Relaxed structures from a DFT study of these cases:
- a Ga vacancy with added 3 H near the interface of amorphous SiO2 on amorphous InGaZnO4 (model 2)
- a Ga vacancy near the interface of amorphous SiO2 on amorphous InGaZnO4 (model 2)

They can include metastable forms and reference structures, such as a clean host or a free molecule. Learned potentials proposed many of the starting structures, and made any amorphous part.

A periodic cell (Ga19H3In20O150Si35Zn20, charge +1, net moment 1 μB), relaxed in r2SCAN:
247
Lattice="11 0 0 0 11 0 0 0 26.7144" pbc="T T T"
O 3.497 9.09 0.046
In 8.421 5.847 0.077
Zn 9.024 1.177 0.201
O 6.99 1.496 0.165
Zn 10.727 3.536 0.582
O 7.233 4.008 0.567
O 6.677 6.945 0.699
Zn 5.865 0.202 0.911
O 6.762 9.511 0.884
O 9.742 10.541 0.935
Ga 2.542 10.517 1.039
Zn 2.678 7.569 1.154
O 9.739 7.786 1.208
Zn 2.377 2.557 1.672
O 3.958 6.261 1.653
O 4.214 0.059 1.77
O 9.561 2.414 1.796
O 1.47 9.161 1.762
O 1.038 4.071 1.978
O 1.608 0.853 2.103
O 9.093 5.35 2.077
In 8.502 9.216 2.181
Zn 10.72 6.572 2.316
Zn 10.574 0.719 2.386
In 7.902 3.469 2.571
In 5.726 6.686 2.557
O 1.494 6.828 2.929
O 3.523 3.309 2.968
In 2.852 5.243 3.137
O 6.599 2.032 3.361
O 7.476 7.687 3.416
Ga 4.558 10.315 3.453
O 8.971 10.819 3.472
O 6.769 5.108 3.64
Ga 1.669 8.583 3.581
In 0.072 3.592 3.749
O 3.565 8.79 3.72
Ga 8.496 6.023 3.803
O 6.344 10.22 3.826
Zn 1.934 0.777 4.126
Zn 4.816 2.421 4.053
Ga 7.434 0.668 4.294
O 0.232 1.645 4.315
O 9.164 4.066 4.377
O 4.451 6.284 4.377
O 10.062 6.79 4.387
O 3.832 0.651 4.52
O 0.888 9.996 4.529
Zn 10.081 0.121 5.119
O 1.544 4.653 5.074
Zn 6.894 8.684 5.118
Ga 5.739 5.201 5.329
Ga 3.75 7.71 5.449
O 1.835 7.8 5.533
O 8.574 1.332 5.618
O 4.584 3.699 5.608
In 0.282 6.335 6.028
O 6.676 6.784 6.117
O 5.027 9.01 6.052
O 8.3 9.613 6.101
Ga 2.794 3.723 6.154
O 6.11 1.024 6.439
In 9.022 3.231 6.369
O 7.053 4.261 6.41
Ga 1.077 9.48 6.354
O 2.521 1.9 6.528
In 4.324 0.058 6.559
O 10.982 10.981 6.893
O 9.603 5.276 7.038
O 4.041 6.574 6.99
O 2.608 10.053 7.181
Zn 7.824 0.388 7.284
Zn 6.147 2.773 7.298
Ga 7.806 5.833 7.262
Ga 0.909 1.472 7.364
O 10.901 8.354 7.4
O 10.843 2.936 7.474
Zn 5.528 7.761 7.542
Ga 9.088 8.87 7.545
O 2.789 4.175 7.954
O 1.064 6.105 8.133
O 8.041 2.292 8.157
O 8.331 7.38 8.299
Ga 2.981 6.022 8.383
Zn 10.99 4.539 8.518
Zn 3.363 2.449 8.605
O 4.315 0.652 8.792
O 8.425 10.117 8.8
O 7.289 5.252 9.028
O 1.711 1.303 9.13
O 5.285 3.159 9.054
Ga 0.718 7.796 9.118
O 2.617 7.897 9.203
In 2.762 10.252 9.227
O 5.454 8.427 9.288
Ga 8.713 2.754 9.782
Ga 5.708 4.807 9.78
Ga 8.812 6.243 9.777
O 4.187 5.85 9.896
O 0.696 9.654 10.006
Zn 9.905 10.541 10.005
O 9.602 4.446 10.079
O 10.421 7.172 10.246
O 9.984 1.486 10.294
In 5.479 1.5 10.405
In 7.111 9.037 10.381
Ga 4.143 7.849 10.531
Ga 0.749 1.83 10.596
O 1.017 3.63 10.95
O 7.483 2.331 11.126
O 7.983 7.144 11.165
O 3.47 9.684 11.168
O 6.296 10.803 11.18
O 4.11 2.718 11.596
H 1.733 3.795 11.603
O 8.882 9.768 11.569
O 5.965 4.843 11.672
O 2.983 6.89 11.79
Zn 10.569 4.668 11.866
O 5.502 8.045 12.013
In 1.542 9.765 11.975
O 1.108 0.88 12.12
H 3.695 2.191 12.294
In 9.781 7.918 12.27
In 7.824 0.48 12.398
In 4.018 5.089 12.36
Zn 6.927 3.422 12.692
In 6.846 6.531 12.806
O 10.758 6.213 12.889
O 2.583 7.749 12.904
O 2.219 4.577 13.112
In 4.314 9.22 13.335
O 6.445 1.767 13.529
O 0.19 9.08 13.484
O 10.216 3.49 13.608
O 7.983 4.794 13.586
In 0.326 1.74 13.834
H 2.2 3.838 13.798
O 8.348 7.594 13.845
O 9.331 0.705 13.852
Zn 1.274 6.182 13.972
O 2.456 10.206 13.966
O 5.184 6.059 14.065
O 5.734 10.411 14.197
Si 9.092 4.163 14.608
Si 5.724 0.926 14.74
O 1.946 2.649 14.688
Si 1.123 9.669 14.706
O 4.218 1.431 15.026
Si 8.072 8.097 15.349
O 0.207 10.923 15.278
Si 9.535 10.926 15.274
Si 5.183 6.93 15.446
O 3.925 7.989 15.419
O 8.687 9.591 15.397
O 8.279 3.044 15.451
O 6.468 7.912 15.505
Si 3.135 2.391 15.746
O 9.768 5.115 15.746
O 2.003 6.185 15.684
O 1.405 8.73 15.953
O 6.608 1.14 16.097
O 3.916 3.757 16.136
Si 2.512 7.569 16.248
O 9.198 0.854 16.522
Si 7.966 1.897 16.544
O 8.756 7.32 16.57
O 5.129 5.995 16.735
O 2.493 1.753 17.064
Si 9.298 5.898 17.109
Si 4.597 4.591 17.336
O 2.908 7.675 17.791
O 8.125 5.1 17.876
O 7.989 2.462 18.041
O 5.854 3.814 17.965
O 10.469 6.187 18.172
O 0.494 0.654 18.31
Si 1.779 1.655 18.49
O 3.581 4.862 18.549
Si 7.355 3.851 18.558
O 1.269 3.07 19.094
O 9.837 9.658 19.32
Si 2.649 7.893 19.366
O 2.868 1.001 19.5
Si 10.766 10.978 19.587
Si 10.866 6.524 19.716
O 1.108 7.552 19.686
O 3.101 9.376 19.783
Si 3.768 5.299 20.107
O 7.442 3.885 20.165
O 3.542 6.881 20.23
O 9.825 1.064 20.347
O 0.202 5.1 20.433
Si 1.23 3.839 20.53
O 9.715 7.345 20.532
Si 2.58 10.736 20.472
O 0.98 10.605 20.612
O 5.24 5.079 20.651
Si 9.267 8.899 20.679
O 2.683 4.434 20.924
O 7.668 8.967 21.001
Si 6.492 4.401 21.377
O 0.894 2.731 21.664
Si 9.326 0.542 21.803
O 3.248 0.025 21.897
O 7.706 0.489 21.865
O 9.8 9.938 21.869
O 5.918 3.163 22.249
O 5.556 9.886 22.229
Si 7.155 9.976 22.197
O 7.243 5.481 22.287
O 9.969 1.483 22.943
Si 4.386 10.705 22.982
Si 0.407 2.226 23.113
O 8.767 7.42 23.347
O 9.566 5.004 23.369
Si 8.21 5.897 23.515
O 5.04 1.051 23.596
Si 5.38 2.623 23.654
O 7.744 9.725 23.697
O 1.34 1.209 23.988
O 0.443 3.483 24.114
O 3.989 3.343 24.159
O 0.917 6.001 24.236
O 3.749 9.855 24.193
Si 10.748 4.888 24.439
Si 8.818 8.691 24.35
O 6.518 2.928 24.778
O 3.22 7.317 24.766
O 10.262 9.206 24.783
O 7.54 5.678 24.94
Si 2.042 6.359 25.342
Si 3.962 8.675 25.269
O 5.559 8.409 25.387
Si 1.183 1.278 25.611
Si 3.468 3.517 25.677
O 8.133 8.228 25.777
O 2.734 4.942 25.868
O 10.222 4.899 26
O 10.777 1.862 26.167
O 2.384 2.349 26.209
O 1.496 10.817 26.227
Si 6.378 2.966 26.392
O 1.299 7.15 26.546
Si 6.695 8.291 26.504
O 4.755 3.192 26.66
In 10.996 9.035 26.697

A periodic cell (Ga19H3In20O150Si35Zn20, charge +2), relaxed in r2SCAN:
247
Lattice="11 0 0 0 11 0 0 0 26.7144" pbc="T T T"
O 3.496 9.114 0.04
In 8.413 5.849 0.077
Zn 9.036 1.198 0.228
O 7.006 1.513 0.193
Zn 10.743 3.558 0.592
O 7.234 4.021 0.586
O 6.67 6.944 0.709
Zn 5.873 0.197 0.881
O 6.77 9.51 0.892
O 9.756 10.565 0.969
Zn 2.693 7.597 1.146
Ga 2.548 10.54 1.055
O 9.74 7.813 1.236
Zn 2.394 2.564 1.697
O 3.944 6.281 1.68
O 4.235 0.062 1.762
O 9.582 2.455 1.831
O 1.486 9.169 1.772
O 1.051 4.096 2.005
O 9.087 5.373 2.106
O 1.647 0.863 2.152
In 8.496 9.235 2.196
Zn 10.713 6.593 2.326
Zn 10.603 0.732 2.4
In 7.902 3.485 2.586
In 5.728 6.672 2.564
O 3.507 3.331 3.023
O 1.468 6.843 2.979
In 2.823 5.26 3.145
O 6.607 2.056 3.391
O 7.461 7.687 3.433
Ga 4.559 10.319 3.438
O 8.94 10.823 3.495
Ga 1.667 8.61 3.584
In 0.045 3.592 3.741
O 6.764 5.112 3.679
O 3.56 8.8 3.749
Ga 8.491 6.04 3.831
O 6.333 10.218 3.856
Zn 4.824 2.432 4.061
Zn 1.943 0.858 4.236
Ga 7.415 0.678 4.324
O 0.177 1.639 4.266
O 9.169 4.103 4.425
O 4.447 6.28 4.392
O 10.037 6.819 4.445
O 3.871 0.658 4.515
O 0.882 10.007 4.545
Zn 10.08 0.126 5.105
O 1.52 4.654 5.121
Zn 6.875 8.682 5.123
Ga 5.722 5.214 5.363
Ga 3.737 7.703 5.455
O 8.594 1.361 5.622
O 1.832 7.799 5.57
O 4.588 3.677 5.67
In 0.286 6.326 6.037
O 5.009 8.989 6.091
O 8.278 9.61 6.108
Ga 2.773 3.662 6.174
O 6.673 6.801 6.165
O 2.341 1.866 6.285
O 6.136 1.028 6.393
In 8.992 3.259 6.398
Ga 1.065 9.48 6.354
In 4.346 0.046 6.528
O 7.041 4.289 6.457
O 10.939 10.964 6.913
O 4.047 6.519 6.983
O 9.576 5.319 7.127
O 2.583 10.111 7.142
Zn 6.063 2.787 7.247
Zn 7.853 0.417 7.252
Ga 0.88 1.475 7.339
Ga 7.769 5.855 7.331
O 10.906 8.329 7.414
O 10.791 2.927 7.528
Ga 9.116 8.873 7.513
Zn 5.487 7.744 7.572
O 2.779 4.082 7.987
O 8.009 2.285 8.176
O 1.084 6.078 8.165
Ga 2.987 5.948 8.361
O 8.292 7.458 8.388
Zn 10.979 4.536 8.542
O 4.345 0.613 8.678
O 8.5 10.166 8.759
Zn 3.358 2.531 9.003
O 1.695 1.306 9.096
O 5.337 3.15 9.06
O 7.245 5.301 9.105
Ga 0.74 7.779 9.127
O 2.633 7.956 9.096
In 2.764 10.279 9.179
O 5.489 8.402 9.331
Ga 8.702 2.742 9.786
Ga 8.808 6.234 9.816
Ga 5.663 4.78 9.861
O 4.158 5.872 9.884
O 0.723 9.655 9.992
Zn 9.973 10.578 9.975
O 9.576 4.437 10.112
In 5.601 1.334 10.246
In 7.281 9.004 10.181
O 9.999 1.51 10.321
O 10.422 7.171 10.26
Ga 4.068 7.875 10.461
Ga 0.765 1.869 10.579
O 1.037 3.669 10.94
O 3.859 2.257 11.053
O 7.46 2.271 11.112
O 3.49 9.709 11.133
O 6.375 10.657 11.127
O 7.965 7.16 11.203
H 1.797 3.882 11.534
O 8.952 9.752 11.509
O 2.655 7.018 11.628
H 3.36 1.744 11.703
O 5.829 4.785 11.761
Zn 10.557 4.637 11.879
In 1.547 9.796 11.949
O 1.163 0.913 12.091
O 5.181 7.662 12.132
In 9.788 7.925 12.297
In 7.846 0.422 12.377
In 4.049 5.679 12.516
Zn 6.843 3.364 12.695
O 2.426 7.834 12.839
O 10.699 6.181 12.922
In 6.922 6.451 12.85
O 2.37 4.657 13.028
In 4.253 9.181 13.34
O 0.144 9.156 13.447
O 6.419 1.685 13.483
O 8.042 4.721 13.487
O 10.27 3.457 13.629
H 2.41 3.897 13.68
O 9.359 0.69 13.81
In 0.417 1.739 13.846
O 8.315 7.633 13.878
Zn 1.176 6.055 14.027
O 2.448 10.222 13.951
O 5.357 6.039 14.241
O 5.703 10.349 14.156
O 2.048 2.692 14.605
Si 9.105 4.124 14.589
Si 5.72 0.862 14.726
Si 1.111 9.671 14.674
O 4.247 1.394 15.095
O 0.245 10.95 15.265
Si 9.567 10.954 15.253
O 8.219 3.049 15.411
O 3.935 7.966 15.385
Si 8.103 8.128 15.405
O 8.747 9.608 15.429
Si 5.254 6.983 15.57
Si 3.173 2.424 15.734
O 9.77 5.085 15.727
O 2.037 6.143 15.652
O 6.505 7.995 15.66
O 1.382 8.674 15.874
O 6.666 1.051 16.043
O 3.971 3.785 16.117
Si 2.508 7.544 16.214
O 9.257 0.921 16.476
Si 7.968 1.89 16.516
O 8.827 7.305 16.566
O 5.112 6.058 16.855
O 2.442 1.84 17.031
Si 9.329 5.87 17.109
Si 4.604 4.601 17.36
O 2.882 7.686 17.753
O 8.146 5.08 17.863
O 7.975 2.445 18.014
O 5.867 3.819 17.96
O 10.503 6.146 18.169
O 0.492 0.68 18.3
Si 1.775 1.684 18.48
Si 7.366 3.839 18.556
O 3.567 4.812 18.562
O 1.269 3.08 19.124
Si 2.658 7.893 19.342
O 9.848 9.677 19.313
O 2.886 1.001 19.447
Si 10.777 10.997 19.584
Si 10.878 6.516 19.719
O 1.125 7.537 19.679
O 3.109 9.378 19.748
Si 3.773 5.294 20.108
O 7.45 3.87 20.161
O 3.577 6.884 20.177
O 9.841 1.078 20.358
Si 2.602 10.745 20.438
O 0.194 5.103 20.46
O 9.723 7.355 20.508
Si 1.232 3.851 20.558
O 5.248 5.066 20.645
O 1.002 10.622 20.593
Si 9.282 8.91 20.671
O 2.68 4.465 20.948
O 7.685 8.974 21.002
Si 6.5 4.394 21.377
O 0.911 2.743 21.694
Si 9.346 0.544 21.812
O 3.276 0.036 21.861
O 7.726 0.491 21.879
O 9.823 9.941 21.866
O 5.572 9.891 22.23
Si 7.171 9.978 22.201
O 5.926 3.167 22.263
O 7.257 5.478 22.279
O 9.987 1.479 22.959
Si 4.393 10.71 22.967
Si 0.417 2.232 23.137
O 9.567 4.994 23.385
O 8.78 7.411 23.358
Si 8.212 5.89 23.517
O 5.036 1.054 23.6
Si 5.383 2.625 23.665
O 7.754 9.716 23.703
O 1.353 1.219 24.017
O 0.445 3.484 24.147
O 3.995 3.347 24.18
O 3.746 9.854 24.172
O 0.916 6.006 24.255
Si 8.824 8.684 24.359
Si 10.748 4.893 24.455
O 6.519 2.923 24.796
O 3.22 7.324 24.782
O 10.262 9.207 24.803
O 7.533 5.671 24.94
Si 3.961 8.69 25.264
Si 2.042 6.365 25.358
O 5.559 8.424 25.396
Si 1.189 1.295 25.635
Si 3.475 3.527 25.696
O 8.136 8.213 25.787
O 2.738 4.951 25.889
O 10.221 4.916 26.02
O 10.784 1.88 26.201
O 2.391 2.362 26.241
O 1.489 10.832 26.256
Si 6.383 2.976 26.407
Si 6.696 8.29 26.509
O 1.299 7.156 26.566
O 4.761 3.203 26.685
In 10.999 9.05 26.711

A periodic cell (Ga19H3In20O150Si35Zn20, charge +1, net moment 1 μB), relaxed in r2SCAN:
247
Lattice="11 0 0 0 11 0 0 0 26.7144" pbc="T T T"
In 10.991 9.049 0.007
O 3.489 9.107 0.04
In 8.414 5.851 0.092
Zn 9.03 1.192 0.228
O 6.996 1.509 0.174
Zn 10.73 3.552 0.602
O 7.226 4.02 0.582
O 6.664 6.947 0.704
Zn 5.875 0.207 0.905
O 6.767 9.515 0.891
O 9.751 10.56 0.97
Ga 2.541 10.539 1.057
Zn 2.681 7.59 1.156
O 9.725 7.806 1.233
Zn 2.378 2.561 1.711
O 3.943 6.274 1.67
O 4.229 0.058 1.76
O 9.554 2.441 1.802
O 1.474 9.169 1.767
O 1.039 4.084 2.007
O 1.639 0.858 2.145
O 9.081 5.362 2.102
In 8.488 9.236 2.211
Zn 10.698 6.596 2.345
Zn 10.585 0.739 2.41
In 7.896 3.471 2.59
In 5.722 6.669 2.565
O 3.522 3.336 2.999
O 1.471 6.844 2.955
In 2.825 5.259 3.148
O 6.597 2.038 3.38
O 7.46 7.678 3.429
Ga 4.554 10.312 3.437
O 8.923 10.829 3.5
Ga 1.663 8.607 3.586
O 6.755 5.103 3.672
O 3.557 8.79 3.733
In 0.057 3.61 3.773
Ga 8.482 6.025 3.833
O 6.329 10.206 3.842
Zn 4.816 2.426 4.057
Zn 1.933 0.856 4.247
O 0.163 1.639 4.241
Ga 7.388 0.676 4.361
O 9.156 4.098 4.416
O 4.443 6.276 4.387
O 10.04 6.806 4.425
O 3.865 0.652 4.509
O 0.876 10.009 4.539
Zn 10.071 0.122 5.104
O 1.531 4.662 5.111
Zn 6.874 8.675 5.123
Ga 5.716 5.208 5.364
Ga 3.733 7.698 5.452
O 8.602 1.364 5.627
O 1.83 7.8 5.552
O 4.585 3.669 5.662
In 0.278 6.334 6.044
O 5.009 8.981 6.079
O 8.28 9.608 6.098
Ga 2.773 3.66 6.174
O 6.672 6.796 6.153
O 6.151 1.02 6.341
O 2.319 1.868 6.255
In 8.991 3.262 6.402
Ga 1.062 9.483 6.352
In 4.356 0.035 6.522
O 7.036 4.285 6.454
O 10.938 10.966 6.908
O 4.047 6.513 6.976
O 9.572 5.319 7.118
O 2.586 10.107 7.132
Zn 6.064 2.775 7.241
Zn 7.861 0.422 7.261
Ga 0.878 1.477 7.341
Ga 7.766 5.854 7.33
O 10.904 8.324 7.4
O 10.794 2.933 7.521
Ga 9.112 8.873 7.511
Zn 5.487 7.739 7.568
O 2.781 4.08 7.983
O 8.003 2.284 8.177
O 1.083 6.076 8.161
Ga 2.986 5.947 8.36
O 8.289 7.457 8.383
Zn 10.975 4.538 8.548
O 4.359 0.605 8.658
O 8.495 10.169 8.755
Zn 3.366 2.537 9.01
O 1.705 1.312 9.087
O 5.341 3.143 9.052
O 7.246 5.3 9.102
Ga 0.741 7.779 9.124
O 2.638 7.948 9.089
In 2.768 10.279 9.175
O 5.483 8.404 9.324
Ga 8.703 2.74 9.789
Ga 8.809 6.235 9.815
Ga 5.667 4.773 9.857
O 4.158 5.864 9.885
O 0.727 9.651 9.975
Zn 9.975 10.576 9.97
O 9.576 4.434 10.114
In 5.611 1.319 10.239
In 7.275 9.007 10.185
O 10.007 1.509 10.308
O 10.425 7.165 10.257
Ga 4.066 7.87 10.455
Ga 0.771 1.871 10.572
O 1.043 3.673 10.94
O 3.865 2.251 11.046
O 7.467 2.26 11.119
O 3.49 9.7 11.144
O 7.968 7.161 11.205
O 6.36 10.642 11.158
H 1.806 3.882 11.531
O 8.962 9.756 11.512
O 2.645 7.015 11.623
H 3.352 1.729 11.679
O 5.838 4.779 11.758
Zn 10.56 4.643 11.877
In 1.534 9.788 11.945
O 1.174 0.914 12.085
O 5.18 7.654 12.127
In 9.794 7.928 12.293
In 7.853 0.419 12.385
In 4.057 5.68 12.503
Zn 6.845 3.358 12.691
In 6.928 6.448 12.849
O 2.421 7.817 12.848
O 10.694 6.183 12.93
O 2.376 4.665 13.032
In 4.267 9.207 13.3
O 6.426 1.687 13.505
O 8.035 4.717 13.508
O 0.148 9.154 13.473
O 10.274 3.464 13.634
H 2.412 3.909 13.687
O 9.368 0.696 13.829
In 0.423 1.743 13.835
O 8.319 7.634 13.886
O 2.457 10.225 13.95
Zn 1.206 6.094 13.995
O 5.365 6.046 14.248
O 5.703 10.346 14.187
O 2.052 2.696 14.613
Si 9.111 4.123 14.594
Si 5.727 0.863 14.741
Si 1.125 9.681 14.684
O 4.256 1.397 15.116
O 0.258 10.956 15.284
Si 9.582 10.956 15.266
O 8.237 3.045 15.428
O 3.945 7.974 15.398
Si 8.112 8.131 15.41
O 8.759 9.61 15.442
O 2.032 6.159 15.649
Si 5.262 6.992 15.571
Si 3.178 2.43 15.736
O 9.771 5.083 15.738
O 6.518 7.997 15.683
O 1.405 8.697 15.896
O 6.668 1.055 16.066
O 3.973 3.793 16.125
Si 2.519 7.551 16.214
O 9.259 0.909 16.5
Si 7.977 1.887 16.527
O 8.84 7.312 16.576
O 5.121 6.065 16.861
O 2.451 1.851 17.042
Si 9.333 5.873 17.111
Si 4.61 4.611 17.361
O 2.885 7.673 17.762
O 8.147 5.09 17.875
O 7.98 2.451 18.025
O 5.867 3.825 17.972
O 10.505 6.141 18.178
O 0.498 0.683 18.304
Si 1.779 1.69 18.482
Si 7.369 3.846 18.559
O 3.572 4.82 18.568
O 1.268 3.085 19.128
Si 2.656 7.894 19.343
O 9.85 9.678 19.313
O 2.885 1.007 19.457
Si 10.779 10.998 19.582
Si 10.88 6.519 19.722
O 1.121 7.547 19.685
O 3.108 9.381 19.746
Si 3.775 5.298 20.113
O 7.451 3.877 20.167
O 3.567 6.887 20.192
O 9.842 1.079 20.355
Si 2.601 10.746 20.44
O 0.204 5.11 20.47
O 9.722 7.356 20.511
Si 1.237 3.853 20.562
O 1.002 10.621 20.595
O 5.25 5.08 20.653
Si 9.283 8.912 20.67
O 2.687 4.46 20.953
O 7.685 8.976 20.999
Si 6.5 4.399 21.381
O 0.912 2.74 21.692
Si 9.345 0.547 21.808
O 3.275 0.031 21.863
O 7.724 0.493 21.87
O 9.822 9.944 21.863
O 5.573 9.891 22.229
Si 7.172 9.98 22.2
O 5.918 3.168 22.257
O 7.255 5.478 22.288
O 9.982 1.484 22.954
Si 4.394 10.709 22.97
Si 0.416 2.232 23.137
O 9.569 5 23.384
O 8.775 7.417 23.356
Si 8.214 5.894 23.524
O 5.039 1.055 23.593
Si 5.378 2.628 23.663
O 7.759 9.724 23.698
O 1.349 1.216 24.011
O 0.446 3.488 24.138
O 3.987 3.344 24.172
O 0.916 6.007 24.249
O 3.747 9.854 24.173
Si 8.823 8.687 24.362
Si 10.749 4.894 24.458
O 6.515 2.933 24.788
O 3.219 7.324 24.773
O 10.263 9.204 24.803
O 7.54 5.677 24.948
Si 3.959 8.688 25.268
Si 2.041 6.368 25.354
O 5.557 8.427 25.393
Si 1.185 1.292 25.633
Si 3.468 3.524 25.692
O 8.129 8.223 25.783
O 2.736 4.952 25.878
O 10.22 4.912 26.018
O 10.779 1.878 26.186
O 2.385 2.361 26.229
O 1.489 10.829 26.248
Si 6.378 2.976 26.403
Si 6.692 8.296 26.512
O 1.297 7.158 26.557
O 4.757 3.202 26.673

A periodic cell (Ga19H3In20O150Si35Zn20, charge +4, net moment 2 μB), relaxed in HSE06:
247
Lattice="11 0 0 0 11 0 0 0 26.7144" pbc="T T T"
O 1.298 6.973 0.022
In 10.897 9.225 0.013
Zn 8.915 1.238 0.172
O 6.901 1.444 0.218
Zn 10.667 3.512 0.53
O 7.147 3.953 0.582
O 6.636 6.899 0.658
Zn 5.79 0.076 0.864
O 6.766 9.453 0.882
Ga 2.494 10.601 1.044
O 9.66 10.67 0.988
Zn 2.775 7.739 1.105
O 9.872 7.99 1.343
Zn 2.356 2.663 1.641
Zn 0.006 6.438 1.608
O 3.965 6.417 1.73
O 4.163 0.081 1.79
O 9.485 2.479 1.754
O 1.517 9.191 1.779
O 0.983 4.181 1.873
O 9.102 5.475 1.976
O 1.561 0.951 2.075
In 8.513 9.317 2.212
Zn 10.482 0.853 2.408
In 7.93 3.572 2.594
In 5.779 6.734 2.556
O 1.321 6.789 3.048
O 3.378 3.418 3.067
In 2.868 5.405 3.179
O 7.466 7.785 3.38
O 6.613 2.216 3.492
Ga 4.497 10.334 3.462
O 6.864 5.212 3.632
Ga 1.556 8.569 3.59
O 8.909 10.903 3.569
In 0.222 3.691 3.712
Ga 8.657 6.211 3.685
O 3.482 8.821 3.763
O 6.297 10.336 3.771
Zn 4.757 2.477 4.005
Zn 1.868 0.762 4.059
O 0.223 1.748 4.295
O 9.324 4.187 4.293
Ga 7.358 0.783 4.385
O 4.472 6.306 4.43
O 3.765 0.697 4.509
O 0.881 10.024 4.582
O 9.81 7.016 4.801
Zn 6.904 8.809 5.013
Zn 10.131 0.205 5.133
O 1.543 4.687 5.172
Ga 5.836 5.199 5.267
Ga 3.702 7.771 5.435
O 1.781 7.837 5.57
O 8.619 1.412 5.703
O 4.651 3.735 5.676
O 5.057 9.059 5.965
In 0.259 6.399 6.077
In 9.156 3.329 6.2
Ga 2.832 3.775 6.207
O 6.668 6.687 6.167
O 8.204 9.622 6.196
O 6.121 1.018 6.26
O 7.173 4.181 6.399
Ga 1.101 9.505 6.44
In 4.28 0.08 6.491
O 2.578 1.954 6.653
O 0.071 0.037 6.91
Zn 6.07 2.78 7.115
O 9.588 5.26 7.15
O 3.918 6.83 7.079
Zn 7.836 0.355 7.217
Ga 7.787 5.763 7.319
O 2.686 9.925 7.316
Zn 5.599 7.783 7.365
Ga 0.945 1.512 7.502
O 10.871 8.386 7.49
Ga 9.053 8.791 7.546
O 10.748 2.906 7.563
O 2.857 4.259 7.986
O 1.026 6.146 8.196
Ga 2.954 6.08 8.418
O 8.208 7.365 8.377
O 7.696 1.96 8.495
Zn 10.934 4.567 8.536
O 4.557 0.442 8.623
Zn 3.405 2.43 8.631
O 8.426 10.053 8.833
O 5.203 3.072 9.139
O 7.21 5.167 9.082
O 1.807 1.488 9.203
Ga 0.598 7.796 9.245
O 5.421 8.462 9.189
In 3.43 9.724 9.236
H 5.134 7.608 9.576
O 2.521 7.703 9.641
In 6.114 1.242 9.774
Ga 8.764 2.671 9.849
O 4.292 5.96 9.848
Ga 8.682 6.159 9.85
Ga 5.65 4.698 9.934
Zn 9.895 10.554 10.038
O 0.546 9.551 10.069
O 10.11 1.482 10.19
O 9.547 4.381 10.156
O 10.264 7.082 10.312
In 7.234 8.969 10.269
Ga 0.824 1.894 10.65
O 6.3 10.649 11.095
O 7.563 2.188 11.212
O 1.014 3.687 11.202
O 7.769 7.101 11.202
O 3.416 10.198 11.207
Ga 3.531 6.971 11.307
H 1.884 4.012 11.473
O 8.83 9.731 11.604
O 3.497 2.466 11.791
O 5.826 4.689 11.792
O 4.339 1.63 11.865
In 1.502 9.835 11.87
Zn 10.475 4.69 11.962
H 4.209 4.834 12.092
O 5.114 7.768 12.052
O 1.024 0.929 12.187
O 3.314 5.213 12.334
In 9.553 7.908 12.311
In 7.665 0.369 12.51
O 2.432 7.885 12.46
Zn 6.958 3.377 12.69
In 6.607 6.409 12.861
In 4.34 9.502 12.948
O 10.591 6.266 12.963
O 0.269 9.023 13.539
O 6.405 1.802 13.609
O 8.015 4.773 13.592
Zn 1.122 7.075 13.621
O 10.25 3.489 13.692
O 9.239 0.69 13.794
In 0.55 1.942 13.871
O 8.07 7.629 13.869
O 2.532 10.281 13.909
O 5.74 10.453 14.101
In 3.367 5.096 14.401
O 2.287 3.073 14.546
O 5.234 6.186 14.508
Si 9.081 4.142 14.667
Si 1.204 9.804 14.655
Si 5.75 0.921 14.802
O 0.286 0.107 15.11
O 4.273 1.452 15.232
Si 9.586 10.97 15.181
O 2.077 6.45 15.263
Si 8.12 8.135 15.412
O 8.947 9.524 15.359
O 8.232 3.032 15.477
O 3.987 8.158 15.703
Si 3.221 2.515 15.779
O 9.814 5.03 15.811
Si 5.297 7.2 15.81
O 6.558 8.171 15.854
O 1.434 8.883 15.943
O 6.678 1.029 16.126
O 4.023 3.958 16.138
Si 2.51 7.717 16.24
O 9.268 0.848 16.466
O 8.837 7.245 16.52
Si 8.012 1.85 16.556
O 2.314 2.018 16.969
Si 9.374 5.864 17.15
O 5.156 6.184 17.051
Si 4.73 4.696 17.491
O 2.575 7.418 17.782
O 5.97 3.813 17.908
O 8.231 5.068 17.958
O 8.048 2.407 18.052
O 10.554 6.212 18.182
O 0.449 0.733 18.255
Si 1.725 1.724 18.458
Si 7.451 3.803 18.587
O 3.623 4.731 18.623
O 1.268 3.105 19.144
O 2.883 0.976 19.305
O 9.84 9.684 19.269
Si 2.584 7.83 19.36
Si 10.751 0.013 19.538
O 3.048 9.35 19.566
Si 10.838 6.512 19.768
O 1.115 7.487 19.889
O 3.624 6.888 20.125
O 7.426 3.81 20.18
Si 3.758 5.292 20.162
O 9.824 1.086 20.326
Si 2.598 10.719 20.308
O 0.087 5.067 20.468
O 9.665 7.365 20.486
O 1.005 10.638 20.503
Si 1.178 3.87 20.577
Si 9.265 8.93 20.628
O 5.216 5.02 20.698
O 2.597 4.545 20.968
O 7.676 8.989 20.956
Si 6.499 4.368 21.39
O 0.897 2.745 21.694
O 3.298 10.97 21.722
Si 9.323 0.551 21.776
O 9.816 9.956 21.817
O 7.709 0.485 21.857
O 7.28 5.5 22.194
O 5.575 9.851 22.182
Si 7.168 9.969 22.169
O 5.956 3.155 22.3
O 9.947 1.495 22.923
Si 4.374 10.661 22.873
Si 0.374 2.236 23.123
O 8.79 7.407 23.342
O 9.556 5.002 23.362
O 4.984 1.009 23.523
Si 8.2 5.897 23.453
Si 5.358 2.565 23.653
O 7.744 9.698 23.672
O 1.299 1.208 23.991
O 0.411 3.487 24.138
O 3.714 9.788 24.061
O 3.967 3.283 24.157
O 0.888 6.007 24.328
Si 8.808 8.673 24.342
Si 10.715 4.895 24.446
O 6.457 2.833 24.823
O 7.444 5.641 24.828
O 10.228 9.225 24.808
O 3.147 7.327 24.888
Si 3.938 8.705 25.225
Si 2.022 6.303 25.435
O 5.529 8.422 25.391
Si 1.112 1.29 25.6
Si 3.436 3.462 25.66
O 8.124 8.167 25.762
O 2.752 4.896 25.88
O 10.145 4.918 25.998
O 10.7 1.863 26.136
O 2.321 2.336 26.208
O 1.401 10.835 26.251
Si 6.292 2.888 26.426
Si 6.687 8.258 26.481
O 4.679 3.125 26.692
In 8.246 5.702 26.681
O 3.485 9.227 26.69
